Relaxed structures from a DFT study of Mg on Al's site at the superlattice intrinsic stacking fault on (111) in Al3Sc (Pm-3m)

They can include metastable forms and reference structures, such as a clean host or a free molecule. Learned potentials proposed many of the starting structures, and made any amorphous part.

A guest at one site (Al89MgSc30), relaxed in r2SCAN:
120
Lattice="8.6692 -5.0052 0 0 10.0104 0 -2.8897 -1.6684 23.5511" pbc="T T T"
Sc 5.78 -3.332 1.211
Al 1.445 -0.828 1.211
Al 4.336 -0.829 1.21
Al 7.225 -0.828 1.213
Al 0 1.673 1.212
Sc 2.89 1.674 1.213
Al 5.78 1.673 1.212
Al 1.446 4.177 1.21
Al 4.336 4.177 1.211
Al 7.225 4.176 1.21
Sc 0.001 6.679 1.212
Al 2.891 6.679 1.211
Al 7.227 -4.167 3.57
Sc 2.89 -1.663 3.564
Al 5.781 -1.661 3.57
Al 1.446 0.84 3.569
Al 4.337 0.838 3.57
Al 7.225 0.839 3.569
Sc 0.001 3.342 3.567
Al 2.891 3.344 3.571
Sc 5.78 3.342 3.567
Al 1.447 5.844 3.57
Al 4.336 5.844 3.569
Al 0.001 8.349 3.57
Al 4.335 -2.496 5.924
Al 7.229 -2.497 5.926
Sc 0 0.006 5.94
Al 2.891 0.004 5.925
Sc 5.782 0.005 5.938
Al 1.444 2.509 5.929
Al 4.339 2.509 5.926
Al 7.224 2.51 5.929
Al 0.003 5.009 5.927
Sc 2.892 5.01 5.938
Al 5.782 5.009 5.927
Al 1.449 7.516 5.924
Sc 5.782 -3.329 8.282
Al 1.456 -0.831 8.272
Al 4.335 -0.83 8.274
Al 7.238 -0.832 8.279
Al 0.005 1.678 8.288
Sc 2.898 1.677 8.282
Al 5.784 1.682 8.281
Al 1.442 4.173 8.284
Al 4.348 4.172 8.28
Al 7.225 4.174 8.29
Sc 0.005 6.677 8.282
Al 2.894 6.684 8.272
Al 7.303 -4.21 10.625
Sc 2.917 -1.677 10.605
Al 5.785 -1.587 10.623
Al 1.386 0.803 10.618
Al 4.4 0.792 10.627
Al 7.15 0.796 10.62
Sc 5.776 3.337 10.644
Sc 0.005 3.351 10.643
Al 2.89 3.431 10.619
Al 1.519 5.813 10.627
Al 4.273 5.803 10.625
Al 0.004 8.42 10.617
Al 2.898 -3.414 12.98
Sc 5.799 -3.343 12.958
Al -1.387 -0.807 12.978
Mg 1.433 -0.822 12.981
Al 4.409 -0.794 12.979
Al 0.011 1.614 12.979
Al 5.776 1.587 12.98
Sc 2.909 1.719 12.956
Al -1.516 4.202 12.98
Al 1.518 4.223 12.978
Al 4.276 4.226 12.979
Sc -0.031 6.639 12.955
Al 4.351 -4.162 15.328
Al -0.005 -1.679 15.335
Al 5.783 -1.68 15.331
Al -1.444 0.837 15.331
Al 4.318 0.838 15.325
Al 1.456 0.85 15.333
Sc -0.001 3.349 15.328
Al 2.888 3.338 15.333
Sc 5.77 3.336 15.327
Al -1.443 5.846 15.331
Al 1.436 5.857 15.325
Sc 2.912 -1.678 15.373
Al 5.782 -4.999 17.686
Al 1.441 -2.499 17.694
Al 4.346 -2.503 17.698
Sc 0.001 0.006 17.676
Al 2.89 0.011 17.692
Sc 5.777 0.005 17.671
Al -1.445 2.506 17.688
Al 1.448 2.509 17.684
Al 4.332 2.508 17.687
Al -0.001 5.013 17.686
Sc 2.89 5.014 17.671
Al -1.445 7.511 17.684
Al 2.892 -3.334 20.046
Al -1.443 -0.828 20.045
Al 1.444 -0.827 20.046
Al 4.338 -0.828 20.047
Al 0.002 1.673 20.043
Sc 2.89 1.675 20.048
Al 5.78 1.673 20.043
Al -1.444 4.178 20.043
Al 1.447 4.178 20.044
Al 4.335 4.177 20.043
Sc 0 6.68 20.048
Sc 5.782 -3.331 20.051
Al 4.336 -4.166 22.405
Al 0.001 -1.662 22.403
Sc 2.891 -1.662 22.404
Al 5.781 -1.661 22.403
Al -1.442 0.84 22.404
Al 1.446 0.84 22.405
Al 4.336 0.84 22.403
Sc 0.002 3.343 22.402
Al 2.892 3.343 22.403
Sc 5.781 3.343 22.402
Al -1.444 5.845 22.404
Al 1.447 5.845 22.402

A guest at one site (Al89MgSc30), relaxed in r2SCAN:
120
Lattice="8.6692 -5.0052 0 0 10.0104 0 -2.8897 -1.6684 23.5511" pbc="T T T"
Sc 5.781 -3.332 1.215
Al 1.446 -0.829 1.214
Al 4.336 -0.83 1.213
Al 7.226 -0.83 1.214
Al 0.003 1.673 1.214
Sc 2.892 1.673 1.215
Al 5.782 1.672 1.214
Al 1.447 4.175 1.213
Al 4.336 4.176 1.214
Al 7.227 4.176 1.213
Sc 0.001 6.678 1.217
Al 2.892 6.679 1.214
Al 7.228 -4.167 3.573
Sc 2.891 -1.664 3.57
Al 5.781 -1.661 3.573
Al 1.446 0.838 3.572
Al 4.338 0.837 3.573
Al 7.225 0.839 3.573
Sc 0.002 3.342 3.57
Al 2.891 3.344 3.573
Sc 5.781 3.341 3.57
Al 1.448 5.844 3.574
Al 4.336 5.845 3.572
Al 0.002 8.349 3.574
Al 4.334 -2.495 5.931
Al 7.229 -2.495 5.93
Sc 0.002 0.005 5.942
Al 2.892 0.003 5.931
Sc 5.781 0.005 5.942
Al 1.445 2.51 5.932
Al 4.34 2.51 5.93
Al 7.224 2.51 5.931
Al 0.002 5.008 5.931
Sc 2.892 5.011 5.943
Al 5.782 5.008 5.931
Al 1.449 7.514 5.93
Sc 5.784 -3.328 8.29
Al 1.455 -0.831 8.281
Al 4.332 -0.832 8.285
Al 7.235 -0.832 8.282
Al 0.004 1.683 8.281
Sc 2.895 1.675 8.291
Al 5.784 1.682 8.282
Al 1.441 4.174 8.284
Al 4.345 4.174 8.281
Al 7.22 4.174 8.284
Sc 0.003 6.68 8.291
Al 2.893 6.689 8.281
Al 7.297 -4.21 10.624
Sc 2.891 -1.664 10.64
Al 5.782 -1.58 10.629
Al 1.37 0.794 10.62
Al 4.412 0.796 10.617
Al 7.155 0.798 10.63
Sc 0.006 3.341 10.642
Sc 5.783 3.345 10.64
Al 2.892 3.433 10.619
Al 1.52 5.806 10.624
Al 4.266 5.804 10.626
Al 0.002 8.431 10.625
Sc 2.87 1.684 12.912
Al 2.893 -3.418 12.971
Sc 5.78 -3.339 12.95
Al -1.369 -0.787 12.97
Al 1.385 -0.786 12.977
Al 4.398 -0.797 12.96
Al -0.002 1.595 12.972
Al 5.785 1.603 12.961
Al -1.512 4.216 12.974
Al 1.511 4.218 12.971
Al 4.268 4.209 12.977
Sc 0.007 6.682 12.95
Al 4.344 -4.163 15.32
Al 0.001 -1.674 15.323
Sc 2.868 -1.704 15.317
Al 5.782 -1.685 15.333
Al 1.44 0.838 15.311
Mg 4.335 0.838 15.323
Al -1.445 0.851 15.323
Sc -0.002 3.341 15.319
Al 2.887 3.346 15.313
Sc 5.802 3.378 15.317
Al 1.433 5.837 15.324
Al -1.426 5.851 15.329
Al 5.784 -4.994 17.686
Al 1.442 -2.503 17.688
Al 4.339 -2.493 17.68
Sc 0 0.001 17.671
Al 2.89 -0.007 17.695
Sc 5.806 -0.008 17.712
Al -1.437 2.504 17.688
Al 1.451 2.505 17.683
Al 4.345 2.515 17.696
Al 0.008 5.006 17.687
Sc 2.894 5.014 17.67
Al -1.445 7.508 17.68
Al 2.892 -3.335 20.044
Sc 5.783 -3.33 20.048
Al -1.44 -0.828 20.046
Al 1.446 -0.83 20.043
Al 0.005 1.67 20.045
Al 1.45 4.176 20.046
Al 4.338 4.177 20.043
Sc 0.002 6.678 20.048
Al 4.337 -0.831 20.052
Sc 2.893 1.673 20.051
Al 5.783 1.674 20.051
Al -1.436 4.173 20.055
Al 4.338 -4.166 22.406
Al 0.003 -1.663 22.404
Sc 2.893 -1.664 22.405
Al 5.784 -1.664 22.407
Al -1.441 0.839 22.404
Al 1.448 0.839 22.405
Al 4.338 0.839 22.406
Sc 0.005 3.341 22.407
Al 2.894 3.343 22.404
Sc 5.783 3.343 22.406
Al -1.441 5.844 22.409
Al 1.449 5.844 22.404

A guest at one site (Al89MgSc30), relaxed in r2SCAN:
120
Lattice="8.6692 -5.0052 0 0 10.0104 0 -2.8897 -1.6684 23.5511" pbc="T T T"
Sc 5.781 -3.331 1.218
Al 1.447 -0.829 1.216
Al 4.337 -0.829 1.215
Al 7.226 -0.83 1.216
Al 0.001 1.672 1.216
Sc 2.891 1.672 1.218
Al 5.782 1.672 1.219
Al 1.446 4.175 1.214
Al 4.336 4.176 1.217
Al 7.228 4.176 1.218
Sc 0.002 6.677 1.219
Al 2.892 6.678 1.215
Al 7.228 -4.167 3.576
Sc 2.891 -1.664 3.573
Al 5.782 -1.661 3.576
Al 1.446 0.838 3.575
Al 4.338 0.838 3.576
Al 7.225 0.838 3.575
Sc 0.002 3.342 3.573
Al 2.892 3.343 3.576
Sc 5.78 3.342 3.575
Al 1.448 5.844 3.577
Al 4.336 5.844 3.575
Al 0.002 8.35 3.576
Al 4.335 -2.496 5.934
Al 7.229 -2.496 5.933
Sc 0.002 0.005 5.946
Al 2.892 0.003 5.935
Sc 5.782 0.005 5.946
Al 1.445 2.509 5.935
Al 4.339 2.51 5.934
Al 7.224 2.51 5.935
Al 0.002 5.008 5.934
Sc 2.892 5.011 5.947
Al 5.782 5.008 5.934
Al 1.45 7.515 5.933
Sc 5.785 -3.33 8.292
Al 1.455 -0.831 8.285
Al 4.331 -0.832 8.288
Al 7.235 -0.832 8.287
Al 0.004 1.682 8.287
Sc 2.894 1.676 8.295
Al 5.784 1.683 8.285
Al 1.442 4.173 8.29
Al 4.346 4.175 8.285
Al 7.22 4.172 8.288
Sc 0.005 6.68 8.292
Al 2.895 6.689 8.286
Al 7.298 -4.21 10.627
Sc 2.893 -1.661 10.649
Al 5.782 -1.581 10.626
Al 1.375 0.796 10.628
Al 4.41 0.797 10.625
Al 7.156 0.799 10.628
Sc 5.782 3.342 10.649
Al 2.893 3.428 10.626
Al 1.521 5.804 10.627
Al 4.268 5.806 10.627
Al 0.001 8.428 10.626
Sc 0.005 3.342 10.654
Sc 2.892 1.673 12.944
Al 2.897 -3.413 12.973
Sc 5.786 -3.331 12.952
Al -1.371 -0.793 12.972
Al 1.376 -0.792 12.975
Al 4.405 -0.788 12.972
Al 0.004 1.581 12.969
Al 5.78 1.592 12.974
Al -1.526 4.224 12.966
Al 1.526 4.221 12.968
Al 4.269 4.22 12.975
Sc 0.003 6.673 12.951
Al 4.347 -4.16 15.312
Al 0 -1.677 15.314
Sc 2.889 -1.671 15.31
Al 5.775 -1.669 15.315
Al -1.444 0.843 15.321
Al 1.445 0.832 15.303
Al 4.329 0.841 15.316
Al 2.895 3.344 15.306
Sc 5.784 3.343 15.31
Sc -0.02 3.351 15.26
Al -1.443 5.849 15.312
Al 1.441 5.839 15.321
Al 5.782 -4.998 17.676
Al 1.445 -2.5 17.677
Al 4.345 -2.49 17.676
Sc -0.02 -0.035 17.664
Al 2.896 -0.006 17.685
Sc 5.782 0.004 17.665
Al -1.458 2.5 17.668
Mg 1.447 2.507 17.679
Al 4.347 2.509 17.685
Al 0 5.026 17.666
Sc 2.915 5.049 17.664
Al -1.446 7.501 17.676
Al 2.894 -3.331 20.046
Sc 5.779 -3.335 20.046
Al -1.443 -0.831 20.047
Al 1.446 -0.822 20.039
Al 4.346 -0.831 20.047
Al 5.788 1.667 20.046
Al -1.442 4.176 20.043
Al 4.33 4.174 20.039
Sc 0.004 6.683 20.046
Al 0 1.659 20.054
Sc 2.915 1.661 20.085
Al 1.458 4.185 20.055
Al 4.337 -4.164 22.407
Al 0.001 -1.664 22.406
Sc 2.893 -1.661 22.404
Al 5.783 -1.664 22.406
Al -1.442 0.838 22.404
Al 1.446 0.838 22.413
Al 4.344 0.836 22.416
Sc 0.003 3.342 22.409
Al 2.893 3.344 22.412
Sc 5.781 3.342 22.404
Al -1.441 5.844 22.407
Al 1.449 5.845 22.404

A guest at one site (Al89MgSc30), relaxed in r2SCAN:
120
Lattice="8.6692 -5.0052 0 0 10.0104 0 -2.8897 -1.6684 23.5511" pbc="T T T"
Sc 5.78 -3.33 1.218
Al 1.446 -0.83 1.216
Al 4.334 -0.83 1.222
Al 7.232 -0.833 1.227
Al 0.002 1.672 1.218
Sc 2.89 1.674 1.223
Al 5.781 1.675 1.223
Al 1.447 4.176 1.217
Al 4.337 4.177 1.216
Al 7.226 4.178 1.216
Sc -0.001 6.678 1.218
Al 2.89 6.677 1.218
Al 7.228 -4.168 3.578
Sc 2.89 -1.664 3.576
Al 5.782 -1.662 3.581
Al 1.445 0.838 3.576
Al 4.338 0.838 3.579
Al 7.227 0.839 3.58
Sc 0.002 3.341 3.577
Al 2.892 3.345 3.577
Sc 5.781 3.343 3.576
Al 1.448 5.844 3.578
Al 4.336 5.845 3.577
Al 0.001 8.348 3.578
Al 4.335 -2.496 5.937
Al 7.229 -2.496 5.935
Sc 0.003 0.005 5.948
Al 2.892 0.003 5.937
Al 1.445 2.51 5.937
Al 4.34 2.51 5.936
Al 7.225 2.509 5.937
Al 0.003 5.009 5.937
Sc 2.892 5.011 5.949
Al 5.783 5.009 5.936
Al 1.45 7.514 5.935
Sc 5.781 0.006 5.95
Sc 5.785 -3.33 8.295
Al 1.457 -0.832 8.288
Al 4.331 -0.832 8.291
Al 7.236 -0.831 8.288
Al 0.005 1.683 8.287
Sc 2.895 1.675 8.295
Al 5.784 1.683 8.288
Al 1.441 4.173 8.29
Al 4.347 4.174 8.287
Al 7.221 4.173 8.29
Sc 0.005 6.68 8.295
Al 2.895 6.688 8.288
Al 7.3 -4.208 10.627
Al 5.782 -1.579 10.628
Al 1.378 0.798 10.629
Al 4.41 0.797 10.628
Al 7.156 0.798 10.63
Al 2.892 3.425 10.629
Al 1.52 5.803 10.628
Al 4.266 5.803 10.629
Al 0.003 8.43 10.628
Sc 2.894 -1.663 10.653
Sc 0.004 3.342 10.651
Sc 5.784 3.343 10.651
Sc 5.781 -3.333 12.948
Al 2.893 -3.416 12.976
Al -1.372 -0.789 12.972
Al 1.377 -0.788 12.975
Al 4.41 -0.788 12.975
Al 0.003 1.591 12.973
Al 5.783 1.591 12.976
Sc 2.893 1.673 12.951
Al -1.513 4.217 12.975
Al 1.518 4.216 12.975
Al 4.266 4.217 12.975
Sc 0.003 6.677 12.951
Al 4.343 -4.164 15.314
Al 0.002 -1.676 15.311
Sc 2.891 -1.666 15.306
Al 5.78 -1.674 15.317
Al -1.457 0.844 15.306
Al 1.457 0.843 15.309
Al 4.329 0.842 15.318
Sc 0.002 3.337 15.311
Al 2.893 3.332 15.317
Sc 5.783 3.339 15.311
Al -1.435 5.845 15.314
Al 1.438 5.845 15.318
Sc -0.018 0.016 17.621
Al 5.777 -4.994 17.669
Al 1.435 -2.51 17.661
Al 4.339 -2.5 17.671
Al 2.896 0.019 17.661
Sc 5.786 0.007 17.659
Al -1.451 2.507 17.67
Al 1.451 2.498 17.676
Al 4.337 2.508 17.67
Al 0.001 5.007 17.669
Sc 2.891 5.004 17.659
Al -1.433 7.513 17.676
Al 2.896 -3.348 20.046
Sc 5.782 -3.332 20.041
Al -1.455 -0.833 20.03
Mg 1.447 -0.829 20.037
Al 4.351 -0.825 20.047
Al -0.001 1.685 20.029
Sc 2.915 1.713 20.042
Al 5.783 1.671 20.038
Al -1.45 4.167 20.038
Al 1.449 4.176 20.039
Al 4.342 4.186 20.037
Sc -0.02 6.638 20.041
Al 4.344 -4.167 22.409
Al -0.001 -1.675 22.416
Sc 2.914 -1.675 22.443
Al 5.786 -1.668 22.408
Al -1.442 0.839 22.406
Al 1.456 0.848 22.418
Al 4.331 0.837 22.402
Sc 0.004 3.347 22.405
Al 2.894 3.346 22.409
Sc 5.779 3.339 22.404
Al -1.445 5.841 22.41
Al 1.446 5.852 22.402

A guest at one site (Al89MgSc30), relaxed in r2SCAN:
120
Lattice="8.6692 -5.0052 0 0 10.0104 0 -2.8897 -1.6684 23.5511" pbc="T T T"
Sc 5.782 -3.327 1.218
Al 1.441 -0.832 1.213
Al 4.334 -0.833 1.218
Al 7.226 -0.823 1.213
Al 0.004 1.677 1.22
Sc 2.888 1.67 1.218
Al 5.779 1.661 1.227
Al 1.454 4.174 1.218
Al 4.337 4.176 1.217
Al 7.236 4.184 1.227
Al 2.897 6.673 1.22
Sc 0.024 6.666 1.257
Al 7.229 -4.166 3.578
Sc 2.89 -1.664 3.575
Al 5.78 -1.662 3.58
Al 1.446 0.84 3.578
Al 4.338 0.837 3.578
Al 7.223 0.838 3.584
Sc 0.002 3.344 3.575
Al 2.893 3.343 3.58
Sc 5.781 3.342 3.58
Al 1.455 5.84 3.589
Al 4.337 5.844 3.579
Al 0.002 8.352 3.585
Al 4.336 -2.496 5.938
Al 7.23 -2.495 5.937
Al 2.892 0.003 5.938
Al 1.446 2.508 5.938
Al 4.34 2.509 5.936
Al 7.225 2.509 5.939
Al 0.004 5.007 5.941
Al 5.783 5.009 5.937
Al 1.452 7.515 5.94
Sc 0.003 0.006 5.951
Sc 5.782 0.005 5.951
Sc 2.894 5.01 5.953
Sc 5.785 -3.33 8.297
Al 1.457 -0.832 8.29
Al 4.331 -0.833 8.292
Al 7.236 -0.832 8.29
Al 0.006 1.683 8.29
Sc 2.895 1.675 8.297
Al 5.784 1.682 8.29
Al 1.442 4.172 8.293
Al 4.347 4.174 8.291
Al 7.221 4.173 8.293
Sc 0.005 6.681 8.299
Al 2.895 6.689 8.29
Al 7.3 -4.208 10.63
Al 5.782 -1.58 10.63
Al 1.377 0.798 10.631
Al 4.409 0.797 10.63
Al 7.156 0.798 10.632
Al 2.893 3.425 10.63
Al 1.52 5.802 10.631
Al 4.267 5.803 10.631
Al 0.003 8.431 10.631
Sc 2.893 -1.663 10.654
Sc 0.004 3.342 10.654
Sc 5.784 3.342 10.654
Al 2.892 -3.415 12.978
Sc 5.781 -3.332 12.954
Al -1.372 -0.789 12.977
Al 1.375 -0.788 12.978
Al 4.408 -0.789 12.976
Al 0.003 1.589 12.977
Al 5.783 1.59 12.978
Sc 2.892 1.672 12.952
Al -1.515 4.217 12.977
Al 1.519 4.217 12.976
Al 4.266 4.217 12.978
Sc 0.002 6.677 12.954
Al 4.343 -4.164 15.316
Al 0.001 -1.673 15.319
Sc 2.889 -1.667 15.31
Al 5.779 -1.674 15.319
Al -1.452 0.841 15.319
Al 1.452 0.842 15.314
Al 4.328 0.841 15.318
Sc -0.001 3.34 15.309
Al 2.889 3.333 15.316
Sc 5.78 3.34 15.311
Al -1.436 5.848 15.317
Al 1.438 5.847 15.319
Al 5.783 -4.998 17.67
Al 1.445 -2.502 17.672
Al 4.337 -2.5 17.672
Sc 0.004 0.005 17.66
Al 2.892 0.004 17.666
Sc 5.782 0.004 17.656
Al -1.446 2.506 17.672
Al 1.443 2.509 17.661
Al 4.337 2.506 17.667
Al 0.001 5.012 17.671
Sc 2.893 5.007 17.66
Al -1.441 7.512 17.672
Al 2.891 -3.338 20.029
Sc 5.781 -3.337 20.036
Al -1.439 -0.826 20.03
Al 1.452 -0.826 20.036
Al 4.329 -0.837 20.022
Al -0.002 1.676 20.029
Sc 2.871 1.686 19.998
Al 5.785 1.683 20.022
Al -1.445 4.177 20.032
Al 1.442 4.178 20.031
Al 4.337 4.17 20.036
Sc 0.006 6.681 20.036
Al 4.338 -4.166 22.401
Al 0.003 -1.663 22.4
Sc 2.871 -1.703 22.399
Al 5.786 -1.677 22.409
Al -1.436 0.849 22.4
Al 1.435 0.835 22.392
Mg 4.338 0.839 22.401
Sc 0.003 3.342 22.399
Al 2.89 3.355 22.391
Sc 5.805 3.381 22.399
Al -1.429 5.848 22.41
Al 1.442 5.835 22.4
